Relaxed structures: amorphous SiO2/HfO2 with an oxide layer of 50% Tc and 50% Zr

Each slab has the added oxide between SiO2 below and HfO2 above. Learned potentials melted, quenched and relaxed it. DFT then relaxed only its middle, for up to 12 steps.

A slab (Hf24O118Si24Tc4Zr4), relaxed in r2SCAN:
174
Lattice="10.5 0 0 0 10.5 0 0 0 31" pbc="T T F"
O 8.244 7.063 5.241
O 8.393 4.509 5.251
O 7.973 9.884 5.325
O 0.347 5.81 5.462
O 7.394 2.097 5.593
O 5.726 4.216 5.726
O 3.001 4.612 5.755
Si 9.213 5.822 5.777
O 9.852 1.128 5.929
Si 7.237 3.66 6.029
Si 8.248 0.815 6.101
Si 8.273 8.459 6.082
O 0.649 3.451 6.173
Si 1.443 4.853 6.265
O 4.195 2.248 6.362
Si 4.308 3.884 6.449
O 9.821 8.393 6.519
Si 0.405 1.994 6.809
O 1.873 1.411 7.06
O 1.326 9.439 7.329
Si 3.43 1.327 7.45
O 9.158 5.789 7.404
O 7.431 8.527 7.498
O 7.485 3.846 7.642
O 3.8 10.243 7.554
O 7.784 0.582 7.655
O 1.698 5.361 7.796
Si 0.031 8.687 7.922
O 4.382 4.26 8.053
O 3.086 7.684 8.116
O 10.147 2.132 8.205
Si 2.68 9.255 8.177
Si 8.338 4.94 8.5
Si 7.905 9.722 8.536
Si 1.965 6.646 8.735
O 0.535 7.417 8.792
O 3.798 1.893 8.922
O 9.495 9.501 8.866
O 7.357 6.135 9.226
Si 4.413 3.329 9.38
Si 9.59 2.561 9.64
O 9.253 4.16 9.575
O 7.089 9.09 9.787
O 2.925 9.274 9.839
O 5.951 3.202 9.883
O 8.196 1.84 10.132
O 2.59 6.582 10.228
Si 6.825 7.452 10.157
O 5.167 7.494 10.357
O 3.515 3.903 10.576
Si 3.576 7.916 10.618
O 0.246 2.166 10.675
Si 6.937 2.491 10.93
O 7.718 7.244 11.495
O 6.085 1.428 11.804
O 7.494 3.568 12.059
Si 0.622 2.095 12.247
Si 3.168 3.745 12.154
O 3.198 8.085 12.179
O 9.043 9.354 12.343
O 2.149 2.512 12.384
O 10.335 7.079 12.395
Si 8.842 7.725 12.581
O 2.535 5.087 12.709
O 0.437 0.627 12.889
O 4.517 3.272 12.928
O 10.116 3.184 12.965
Zr 1.746 6.868 12.985
Si 5.362 1.935 13.193
O 4.327 0.663 13.522
O 8.532 1.196 13.48
Si 9.59 10.395 13.453
Tc 8.362 2.994 13.621
O 8.243 7.429 14.047
O 6.438 2.151 14.405
O 5.896 8.92 14.563
Tc 4.473 9.854 14.781
O 1.699 6.797 14.916
O 3.11 8.901 14.859
O 9.545 9.768 14.876
O 8.554 3.947 14.977
Zr 7.95 8.534 15.713
O 4.674 0.156 16.265
O 1.991 1.949 16.426
Zr 6.383 1.842 16.649
O 2.706 4.635 16.632
O 7.419 10.412 16.566
O 4.479 2.703 16.728
O 6.854 3.801 16.811
Zr 2.262 6.69 16.815
O 9.397 8.564 17.137
O 7.124 7.301 17.157
O 4.166 6.987 17.28
O 1.972 8.741 17.346
O 8.602 2.183 17.368
Tc 2.803 3.034 17.398
O 0.412 0.277 17.6
Si 8.116 3.712 17.834
Hf 8.961 0.164 17.909
O 9.158 4.943 17.935
O 0.804 6.373 18.141
Hf 8.801 7.028 18.351
O 1.452 3.543 18.533
O 6.247 1.357 18.575
Tc 1.536 9.819 18.656
Hf 5.351 6.813 18.853
O 3.578 2.262 18.955
O 3.151 10.105 19.231
O 7.381 3.706 19.3
O 8.343 8.941 19.396
O 4.889 4.843 19.512
Hf 0.477 5.007 19.644
O 7.237 6.277 19.553
O 0.681 8.793 19.724
O 8.687 0.919 19.778
O 1.166 0.958 19.812
Hf 5.534 2.871 19.912
O 5.614 8.696 19.935
O 3.801 7.065 20.098
Hf 6.754 10.341 20.191
O 9.605 6.538 20.308
O 9.632 3.717 20.599
O 5.122 0.838 20.785
Hf 3.012 1.378 20.799
O 1.924 5.246 20.853
Hf 10.198 1.729 21.045
Hf 7.852 4.896 20.979
O 3.984 3.165 21.305
Hf 3.864 5.214 21.334
Hf 9.231 8.536 21.264
Hf 4.135 8.543 21.449
O 6.718 3.278 21.557
O 6.116 6.083 21.709
O 10.224 10.269 21.669
O 1.516 2.38 21.752
O 2.752 9.996 21.765
O 7.485 9.674 21.896
O 3.352 6.955 22.411
O 8.46 7.316 22.676
O 0.286 8.232 22.836
O 10.296 4.327 23.164
O 5.122 4.758 23.229
O 7.753 1.376 23.338
O 7.651 4.823 23.348
Hf 1.047 10.288 23.303
O 5.14 1.378 23.389
O 10.46 1.48 23.367
O 5.19 8.227 23.353
O 2.368 4.85 23.572
Hf 1.699 6.847 23.555
Hf 6.63 3.104 23.725
Hf 1.298 3.048 23.832
Hf 6.736 6.638 23.755
O 2.44 1.192 23.896
O 2.462 8.795 24.102
Hf 6.537 10.317 24.067
Hf 9.311 8.059 24.426
O 7.335 8.586 24.556
Hf 9.222 4.751 24.75
O 0.115 6.484 24.762
Hf 9.09 1.438 24.903
Hf 3.916 4.853 24.874
O 10.05 9.959 24.865
Hf 4.016 1.574 25.035
Hf 4.156 8.2 25.011
O 7.984 3.19 25.233
O 5.263 3.174 25.265
O 8.185 6.425 25.252
O 5.341 6.466 25.274
O 2.887 6.609 25.316
O 10.459 3.107 25.384
O 2.785 3.183 25.437
O 4.717 10.155 25.46
O 7.474 0.494 25.642

A slab (Hf24O118Si24Tc4Zr4), relaxed in r2SCAN:
174
Lattice="10.5 0 0 0 10.5 0 0 0 31" pbc="T T F"
O 4.413 2.258 5.34
O 3.94 5.146 5.39
O 2.058 3.404 5.529
O 4.41 7.723 5.644
O 5.436 10.142 5.731
O 2.868 0.084 5.801
O 1.858 6.798 5.799
O 9.622 7.086 5.848
Si 3.628 3.621 5.874
O 0.536 1.276 6.037
O 7.02 7.79 6.006
Si 4.308 0.776 6.089
Si 3.434 6.524 6.126
O 0.703 9.109 6.218
Si 5.616 8.594 6.295
O 10.113 3.799 6.369
Si 0.883 2.815 6.458
O 7.891 5.193 6.479
Si 0.564 7.515 6.476
Si 1.424 10.497 6.537
Si 8.194 6.815 6.599
Si 8.693 3.921 7.143
O 8.135 2.381 7.191
O 3.928 3.719 7.463
O 4.317 1.161 7.68
O 3.536 6.479 7.736
O 5.439 8.671 7.912
O 1.507 2.741 7.974
O 0.491 7.145 8.072
O 1.609 0.13 8.159
O 6.822 0.281 8.208
O 8.406 7.182 8.18
Si 4.563 2.6 8.417
Si 7.302 1.797 8.475
O 6.127 2.892 8.515
O 8.848 4.271 8.703
Si 1.221 1.483 8.961
Si 9.74 7.282 9.119
Si 6.03 9.64 9.062
Si 3.612 6.18 9.33
O 10.195 1.454 9.511
O 5.216 6.346 9.778
O 9.969 8.668 9.948
O 7.815 1.867 9.997
O 4.257 2.494 9.983
O 3.064 4.853 10.01
O 2.778 7.417 10.049
O 7.123 8.942 10.053
O 4.793 10.03 10.052
Si 8.855 4.782 10.207
O 9.671 6.166 10.28
O 1.968 1.537 10.405
Si 9.248 2.081 10.674
O 7.346 4.941 10.691
O 9.628 3.628 11.017
Si 6.059 5.826 11.053
Si 3.283 2.06 11.151
Si 2.478 7.528 11.628
Si 7.131 8.603 11.64
Si 10.216 8.735 11.55
Si 4.525 9.911 11.658
O 6.615 7.099 11.905
O 0.879 7.66 11.948
O 5.182 4.888 12.034
O 3.944 0.885 12.097
O 3.415 8.803 12.104
O 9.097 1.471 12.153
O 3.014 3.259 12.239
O 8.681 8.705 12.207
O 0.415 10.054 12.173
O 6 9.591 12.319
O 2.891 6.197 12.465
Si 3.667 4.788 12.55
Zr 10.282 0.789 13.507
O 1.356 1.769 13.959
O 3.732 4.458 14.169
Zr 2.968 2.724 14.658
O 9.008 2.181 14.989
O 6.141 9.691 15.23
O 9.976 9.984 15.222
O 4.916 6.372 15.582
O 4.254 1.624 15.778
O 8.63 4.769 15.993
O 1.985 3.462 16.256
Tc 8.637 3.14 16.363
O 1.446 0.692 16.828
Tc 6.299 9.276 16.841
Tc 0.232 9.977 16.802
O 4.717 4.045 16.949
O 7.071 2.694 16.968
Tc 4.786 5.787 17.128
O 0.875 8.465 17.108
O 7.75 8.46 17.064
O 4.997 8.285 17.325
Zr 5.004 2.06 17.513
O 9.884 2.856 17.573
O 6.218 0.291 17.864
O 3.272 6.136 17.929
O 9.608 0.011 18.001
Zr 1.48 2.85 17.99
O 6.285 6.001 17.997
O 3.168 1.771 18.46
O 1.345 4.314 19.443
O 5.369 2.119 19.636
O 0.97 1.735 19.806
O 8.207 4.522 19.82
O 4.706 4.616 19.825
O 1.149 9.729 19.799
O 8.234 1.711 19.931
O 1.138 6.86 19.918
O 8.257 6.992 19.896
O 8.125 9.72 19.903
O 4.607 10.025 19.936
O 4.694 7.097 20.007
Hf 2.783 0.394 20.116
Hf 3.005 5.796 20.142
Hf 9.832 0.365 20.217
Hf 6.5 0.455 20.209
Hf 6.479 5.745 20.178
Hf 9.878 5.762 20.196
Hf 8.211 3.11 21.346
Hf 4.776 3.165 21.301
Hf 1.213 3.093 21.364
Hf 1.166 8.316 21.375
Hf 8.141 8.344 21.408
Hf 4.64 8.476 21.422
O 10.051 4.247 21.519
O 2.898 4.255 21.525
O 2.981 1.717 21.648
O 6.465 4.259 21.619
O 2.844 9.489 21.65
O 9.928 9.446 21.659
O 6.404 9.496 21.676
O 9.966 1.701 21.849
O 2.901 6.971 21.834
O 6.495 6.958 21.84
O 6.441 1.713 21.861
O 9.919 6.921 21.851
O 1.193 2.857 23.499
O 4.694 2.854 23.497
O 8.195 2.854 23.497
O 1.193 8.107 23.506
O 4.693 8.105 23.501
O 8.198 8.104 23.504
O 1.196 0.329 23.696
O 4.696 0.329 23.694
O 8.2 0.328 23.696
O 1.196 5.581 23.699
O 4.694 5.58 23.697
O 8.197 5.579 23.697
Hf 2.946 1.444 23.982
Hf 6.448 1.442 23.981
Hf 9.947 1.444 23.983
Hf 2.945 6.695 23.989
Hf 6.447 6.693 23.988
Hf 9.946 6.695 23.991
Hf 1.195 4.107 25.085
Hf 4.695 4.105 25.082
Hf 8.196 4.105 25.083
Hf 1.196 9.36 25.089
Hf 4.697 9.358 25.085
Hf 8.198 9.357 25.087
O 2.945 0.006 25.509
O 6.448 0.006 25.508
O 9.948 0.004 25.512
O 2.948 2.813 25.452
O 6.446 2.813 25.451
O 9.943 2.812 25.456
O 2.944 5.253 25.512
O 6.446 5.253 25.51
O 9.946 5.253 25.513
O 2.951 8.064 25.461
O 6.443 8.065 25.456
O 9.944 8.062 25.465

A slab (Hf24O118Si24Tc4Zr4), relaxed in r2SCAN:
174
Lattice="10.5 0 0 0 10.5 0 0 0 31" pbc="T T F"
O 0.461 9.756 5.229
O 0.655 1.933 5.335
O 9.621 7.134 5.424
O 3.019 0.403 5.662
O 9.746 4.379 5.728
Si 1.363 0.512 5.838
Si 9.87 8.713 5.923
O 8.379 9.39 5.913
Si 10.28 2.947 6.319
O 5.738 10.232 6.342
Si 9.252 5.818 6.372
Si 4.124 10.233 6.719
O 7.651 5.815 6.778
O 3.642 8.702 6.78
O 8.962 2.128 6.857
O 4.944 6.432 6.856
Si 7.14 9.61 6.97
O 2.16 6.698 7.319
O 0.056 8.493 7.376
O 1.25 0.537 7.455
Si 3.674 7.267 7.491
O 0.745 3.134 7.635
Si 6.43 6.566 7.57
O 6.796 8.162 7.633
O 10.139 5.967 7.728
Si 0.728 7.141 7.971
O 7.773 0.113 8.083
O 4.055 0.388 8.213
Si 8.644 1.46 8.309
Si 0.999 1.764 8.492
O 10.043 1.361 9.137
O 6.143 5.999 9.092
O 3.961 7.389 9.086
O 7.673 2.319 9.333
Si 3.143 0.42 9.548
O 2.225 1.784 9.523
O 0.942 7.389 9.563
O 2.133 9.682 9.685
Si 4.991 6.566 10.053
Si 1.292 8.618 10.563
O 4.16 5.343 10.665
O 4.146 0.437 10.769
Si 7.164 2.677 10.816
O 10.386 9.297 11.048
O 5.724 7.476 11.151
O 6.377 1.46 11.521
O 7.367 4.01 11.507
O 2.119 8.251 11.896
O 7.973 8.707 11.869
Si 5.111 0.557 12.026
Si 3.62 5.088 12.164
Si 6.477 8.253 12.326
Si 9.373 9.374 12.282
O 2.062 5.485 12.403
O 3.991 3.556 12.473
O 5.632 9.619 12.507
O 9.321 0.38 12.941
O 4.2 1.143 13.238
O 4.252 6.178 13.196
Zr 2.499 7.121 13.474
O 9.876 8.505 13.636
O 6.6 7.418 13.711
Si 3.915 2.64 13.785
O 0.249 9.395 14.436
Si 9.915 0.36 14.474
O 2.513 2.925 14.523
O 6.059 0.059 14.846
O 5.087 2.929 14.837
O 1.034 6.695 14.767
O 4.115 8.527 14.768
O 0.497 1.456 14.879
Si 6.792 6.649 15.124
O 8.374 6.385 15.323
Si 1.281 2.704 15.542
O 6.076 5.244 15.48
O 8.745 0.402 15.563
O 0.294 3.983 15.7
Hf 10.197 5.862 15.763
O 3.422 5.959 15.822
Tc 5.06 9.572 15.783
Si 5.659 3.794 16.07
O 6.173 7.709 16.273
O 3.867 0.095 16.372
O 6.889 2.915 16.64
Zr 7.437 1.019 16.885
O 1.879 2.381 17.028
O 4.505 3.88 17.24
O 0.029 7.097 17.34
O 6.242 9.871 17.31
Tc 3.27 6.377 17.44
O 2.824 7.989 17.419
O 8.6 8.885 17.894
O 0.832 9.628 18.003
O 1.955 5.445 18.164
Zr 3.221 2.825 18.377
O 4.8 6.327 18.367
Hf 6.681 7.914 18.358
Tc 10.209 8.466 18.439
O 8.264 1.109 18.574
O 7.975 6.428 18.556
O 4.428 1.28 18.839
O 4.736 8.917 18.993
O 0.018 7.331 19.936
O 6.93 9.378 19.919
O 2.256 2.062 20.046
Tc 4.843 10.335 19.952
O 3.131 4.357 20.055
O 9.895 9.677 20.13
O 6.295 4.36 20.186
O 9.91 4.754 20.271
O 6.296 6.976 20.326
O 9.951 1.764 20.448
Hf 7.979 5.538 20.37
O 2.949 6.966 20.383
O 2.962 10.045 20.38
Hf 8.215 0.513 20.486
O 6.277 1.228 20.524
Hf 1.286 5.63 20.502
Zr 1.103 0.509 20.641
Hf 4.68 5.669 20.654
O 4.885 9.472 21.745
Hf 6.295 2.908 21.764
Hf 2.952 2.991 21.796
Hf 9.859 3.214 21.806
Hf 9.981 8.312 21.792
Hf 3.01 8.414 21.787
Hf 6.603 8.358 21.806
O 8.062 4.144 21.94
O 1.245 4.202 21.927
O 8.297 6.897 21.989
O 1.18 9.421 22.014
O 4.638 4.251 22.095
O 8.273 9.482 22.084
O 4.527 1.736 22.24
O 8.139 1.711 22.227
O 1.08 6.852 22.197
O 1.255 1.637 22.312
O 4.677 6.987 22.274
O 2.916 2.821 23.896
O 6.418 2.822 23.897
O 9.919 2.82 23.899
O 2.919 8.072 23.894
O 6.422 8.073 23.893
O 9.921 8.073 23.892
O 2.918 0.294 24.089
O 6.42 0.297 24.091
O 9.918 0.293 24.093
O 2.919 5.545 24.092
O 6.417 5.545 24.091
O 9.916 5.545 24.093
Hf 1.168 1.409 24.381
Hf 4.669 1.409 24.378
Hf 8.17 1.41 24.382
Hf 1.168 6.659 24.377
Hf 4.668 6.66 24.378
Hf 8.166 6.659 24.379
Hf 2.918 4.072 25.481
Hf 6.416 4.072 25.481
Hf 9.917 4.072 25.483
Hf 2.918 9.323 25.479
Hf 6.419 9.323 25.479
Hf 9.918 9.32 25.48
O 1.168 8.027 25.848
O 4.67 8.028 25.849
O 8.168 8.027 25.85
O 1.168 2.777 25.854
O 4.668 2.776 25.851
O 8.169 2.778 25.854
O 1.168 5.218 25.904
O 4.668 5.218 25.906
O 8.164 5.218 25.907
O 1.169 10.468 25.906
O 4.668 10.469 25.903
O 8.168 10.469 25.908

A slab (Hf24O118Si24Tc4Zr4), relaxed in r2SCAN:
174
Lattice="10.5 0 0 0 10.5 0 0 0 31" pbc="T T F"
O 3.448 8.718 5.261
O 0.634 7.739 5.416
O 6.03 9.548 5.391
O 8.596 8.468 5.75
O 4.009 0.845 5.858
O 7.993 0.663 6.023
Si 2.166 7.961 5.987
Si 4.506 9.771 5.973
O 9.42 3.087 6.141
O 9.349 5.873 6.233
O 2.666 6.396 6.213
Si 7.485 9.611 6.164
O 3.148 3.468 6.325
Si 9.773 7.464 6.306
O 10.472 0.589 6.407
Si 9.185 1.55 6.701
Si 3.411 1.947 6.92
Si 9.834 4.478 6.946
Si 2.521 4.906 6.921
O 0.948 4.583 7.095
O 1.863 9.152 7.101
Si 1.078 0.036 7.463
O 2.069 1.305 7.578
O 4.611 9.432 7.57
O 7.209 9.273 7.727
O 10.144 7.732 7.882
O 4.399 2.02 8.218
O 8.902 1.745 8.301
O 3.348 5.159 8.279
O 9.188 4.302 8.435
Si 5.838 8.989 8.525
O 0.243 10.16 8.803
O 5.655 7.423 8.913
Si 10.429 8.612 9.222
Si 9.422 2.969 9.295
O 0.533 2.856 9.566
Si 3.954 1.924 9.82
Si 3.218 4.928 9.872
O 1.222 8.047 10.028
O 5.695 9.671 9.991
O 2.537 1.119 10.081
O 3.589 3.426 10.249
O 6.902 5.437 10.279
Si 5.728 6.553 10.278
O 9.18 8.794 10.259
Si 1.184 1.822 10.642
O 8.624 3.355 10.643
O 1.803 5.293 10.583
O 4.319 5.852 10.551
O 5.058 1.375 10.864
O 10.313 1.018 10.982
O 3.376 9.13 11.107
Si 7.482 4.312 11.299
Si 4.982 9.043 11.341
O 5.781 7.621 11.493
Si 1.893 8.542 11.455
Zr 9.329 10.093 11.715
O 7.581 0.696 11.8
O 6.394 3.253 11.786
Si 6.266 1.654 11.951
O 1.644 2.416 12.057
Si 1.562 5.847 12.092
O 0.72 9.376 12.209
O 2.311 7.237 12.343
O 10.492 6.155 12.412
O 7.911 5.103 12.646
O 5.249 9.628 12.819
O 2.028 4.717 13.168
Si 1.259 3.289 13.329
O 5.766 1.492 13.504
O 10.168 3.522 13.466
Zr 9.435 5.312 13.784
Si 4.982 0.169 14.015
O 3.392 0.544 14.114
O 1.753 2.558 14.668
Si 2.835 1.537 15.244
O 8.877 6.896 15.225
O 9.227 0.12 15.411
O 0.425 5.09 15.543
O 5.413 10.152 15.476
O 6.399 4.204 15.598
O 3.928 5.31 15.584
O 4.16 2.488 15.71
O 9.02 2.747 16.18
Tc 4.853 4.078 16.23
O 2.264 0.812 16.541
Tc 8.933 1.154 16.718
Tc 8.402 7.295 16.877
O 7.34 8.641 16.915
Tc 1.085 4.883 17.124
O 2.167 3.536 17.321
O 7.366 0.846 17.4
O 7.598 5.972 17.488
O 1.884 6.285 17.519
Zr 5.575 9.975 17.458
O 4.932 4.27 17.94
O 9.733 7.665 17.899
O 10.123 0.894 17.977
O 4.591 1.067 18.144
O 4.692 8.361 18.064
O 10.254 4.589 18.184
Zr 2.483 1.457 18.424
O 2.988 10.487 19.683
O 1.057 2.236 19.755
O 3.5 2.746 19.836
O 3.525 6.133 19.865
O 6.02 6.172 19.925
O 8.644 9.675 19.881
O 5.849 9.813 19.89
O 8.951 2.765 20.029
O 8.729 6.255 20.005
Hf 4.769 7.785 19.972
O 0.624 9.672 20.03
O 6.029 2.733 20.093
O 0.727 6.269 20.086
Hf 9.898 0.886 20.245
Hf 4.779 1.072 20.338
Hf 4.74 4.475 20.253
Hf 9.862 4.605 20.335
Hf 9.916 7.989 20.331
O 3.23 8.158 21.296
Hf 2.169 6.294 21.425
Hf 7.302 9.705 21.447
Hf 2.131 2.707 21.503
Hf 7.447 2.724 21.515
Hf 7.319 6.263 21.501
Hf 2.054 9.828 21.455
O 8.482 0.929 21.709
O 3.245 4.461 21.682
O 0.703 4.339 21.847
O 8.459 4.519 21.8
O 5.954 7.979 21.824
O 8.503 8.007 21.794
O 0.681 1.004 21.928
O 3.319 1.046 21.853
O 5.942 4.532 21.932
O 6.021 0.94 21.962
O 0.753 8.002 21.955
O 1.86 2.741 23.602
O 7.11 2.731 23.602
O 1.863 6.229 23.596
O 7.112 6.233 23.599
O 1.862 9.732 23.601
O 7.113 9.727 23.602
O 4.585 2.73 23.795
O 9.833 2.735 23.793
O 4.587 6.23 23.792
O 9.836 6.233 23.789
O 4.587 9.729 23.793
O 9.838 9.735 23.795
Hf 0.451 0.986 24.085
Hf 5.701 0.98 24.086
Hf 0.453 4.484 24.083
Hf 5.702 4.481 24.085
Hf 0.454 7.981 24.08
Hf 5.705 7.979 24.085
Hf 3.117 2.732 25.184
Hf 8.367 2.732 25.186
Hf 3.118 6.229 25.181
Hf 8.37 6.23 25.183
Hf 3.118 9.729 25.183
Hf 8.368 9.73 25.184
O 1.824 0.987 25.555
O 4.264 0.978 25.608
O 7.074 0.981 25.555
O 9.515 0.983 25.611
O 1.825 4.487 25.558
O 4.267 4.48 25.609
O 7.076 4.484 25.555
O 9.518 4.482 25.608
O 1.826 7.981 25.552
O 4.267 7.979 25.609
O 7.077 7.982 25.559
O 9.518 7.98 25.605

A slab (Hf24O118Si24Tc4Zr4), relaxed in r2SCAN:
174
Lattice="10.5 0 0 0 10.5 0 0 0 31" pbc="T T F"
O 0.962 0.732 5.417
O 6.463 9.793 5.364
O 8.982 10.395 5.425
O 3.79 0.089 5.645
O 8.366 7.775 5.602
O 9.45 2.54 5.665
O 7.145 3.904 5.745
Si 7.912 9.303 5.943
Si 9.97 1.032 6.025
O 9.337 5.275 5.974
O 4.889 5.607 6.048
O 4.597 8.189 6.092
Si 5.062 9.721 6.202
Si 2.286 0.317 6.281
O 4.737 3.018 6.288
Si 8.681 3.822 6.312
Si 5.747 4.28 6.479
Si 9.066 6.73 6.656
Si 4.341 6.861 6.953
O 0.046 7.358 6.987
O 1.889 9.407 6.993
O 2.49 1.681 7.155
O 2.732 6.909 7.298
Si 3.699 2.698 7.477
O 9.979 0.842 7.641
Si 1.471 7.931 7.55
O 7.829 9.237 7.576
O 5.452 10.163 7.741
O 8.748 3.639 7.932
O 8.011 6.479 7.916
O 3.157 4.156 8.018
O 6.177 4.528 8.03
O 5.326 6.929 8.262
Si 6.609 5.971 8.637
Si 6.807 9.943 8.631
O 4.516 2.015 8.696
O 0.675 4.201 8.656
O 1.355 8.337 9.113
O 7.743 0.69 9.156
Si 9.388 0.791 9.171
Si 9.692 3.762 9.237
Si 2.173 4.4 9.266
O 9.762 2.243 9.866
O 6.621 8.923 9.912
O 2.222 5.849 9.989
O 10.056 10.03 10.017
Si 4.19 2.443 10.224
O 6.668 5.739 10.174
O 2.772 3.298 10.317
O 9.159 4.879 10.339
Si 0.803 9.03 10.457
O 5.452 3.229 10.815
O 3.88 1.084 11.036
Si 7.915 5.602 11.177
O 1.813 9.983 11.312
Si 1.722 6.384 11.443
O 0.667 7.628 11.362
Si 6.725 8.321 11.46
O 7.997 7.199 11.617
O 5.383 7.454 11.831
Si 2.771 0.532 12.088
O 1.073 4.937 12.05
Si 5.915 3.747 12.31
O 7.377 4.516 12.257
O 2.944 6.761 12.395
O 6.74 9.596 12.445
O 1.825 1.913 12.466
O 4.793 4.906 12.611
Si 4.502 6.496 12.789
Tc 1.061 3.435 13.099
O 5.92 2.399 13.188
O 3.642 0.052 13.327
O 9.927 3.227 13.304
Zr 5.652 0.418 13.55
O 4.715 6.857 14.354
O 1.776 3.966 14.496
O 0.878 9.192 14.914
O 0.671 1.559 14.962
O 6.084 4.635 14.952
O 6.144 0.119 15.318
Tc 5.755 6.096 15.736
O 6.985 7.33 15.767
O 8.89 0.347 16.051
O 9.108 3.113 16.061
Tc 10.01 1.621 16.197
O 9.935 7.375 16.302
O 2.137 7.208 16.447
Tc 0.947 8.395 16.401
O 2.576 9.855 16.835
O 4.693 5.928 17.034
O 7.166 5.383 17.138
Zr 6.753 10.48 17.292
Hf 8.369 7.046 17.605
O 5.119 9.141 17.649
O 7.873 8.964 17.719
O 4.571 1.121 17.8
O 0.227 1.67 17.75
O 7.161 1.939 17.794
Si 3.794 10.157 17.781
Hf 8.077 3.766 17.859
O 0.316 9.181 17.857
O 9.523 5.269 18.078
O 6.648 3.871 19.392
O 6.645 6.982 19.406
O 3.612 9.902 19.411
O 6.357 0.063 19.544
Zr 5.452 2.049 19.491
O 9.222 7.33 19.511
O 9.126 3.276 19.559
O 1.204 3.601 19.619
O 4.128 3.723 19.571
O 1.225 7.1 19.625
O 9.25 0.148 19.738
O 4.072 7.005 19.691
O 1.25 0.176 19.757
Hf 0.166 5.385 19.81
Zr 5.35 8.688 19.822
Hf 0.133 1.822 20.047
Hf 5.318 5.4 19.986
Hf 0.139 8.942 19.952
Hf 7.863 0.117 21.112
O 6.823 1.94 21.13
Hf 2.717 3.591 21.084
Hf 2.668 7.099 21.149
Hf 7.976 7.123 21.12
Hf 2.725 0.079 21.153
O 4.149 1.704 21.234
Hf 7.943 3.612 21.182
O 6.836 8.799 21.285
O 1.643 5.33 21.369
O 9.39 5.345 21.426
O 6.818 5.373 21.416
O 1.582 8.835 21.43
O 1.61 1.893 21.489
O 4.144 5.3 21.629
O 4.158 8.849 21.593
O 9.356 8.808 21.603
O 9.347 1.896 21.655
O 8.25 0.092 23.238
O 8.25 3.588 23.239
O 8.252 7.086 23.236
O 2.997 0.086 23.253
O 2.998 3.576 23.259
O 3 7.074 23.252
O 0.275 0.088 23.448
O 5.521 0.088 23.436
O 5.523 3.586 23.442
O 0.278 7.089 23.443
O 5.524 7.084 23.432
O 0.276 3.586 23.451
Hf 4.403 1.836 23.738
Hf 9.659 1.838 23.73
Hf 4.405 5.334 23.737
Hf 9.661 5.338 23.726
Hf 4.407 8.834 23.73
Hf 9.662 8.838 23.727
Hf 1.743 0.084 24.839
Hf 6.991 0.089 24.821
Hf 1.741 3.583 24.843
Hf 6.995 3.589 24.823
Hf 1.742 7.083 24.837
Hf 6.994 7.088 24.818
O 3.034 1.828 25.216
O 8.281 1.842 25.195
O 3.033 5.333 25.212
O 8.282 5.342 25.19
O 3.034 8.829 25.2
O 8.281 8.839 25.188
O 0.591 1.835 25.267
O 5.842 1.838 25.258
O 0.59 5.338 25.264
O 5.843 5.341 25.258
O 0.592 8.836 25.265
O 5.843 8.838 25.251
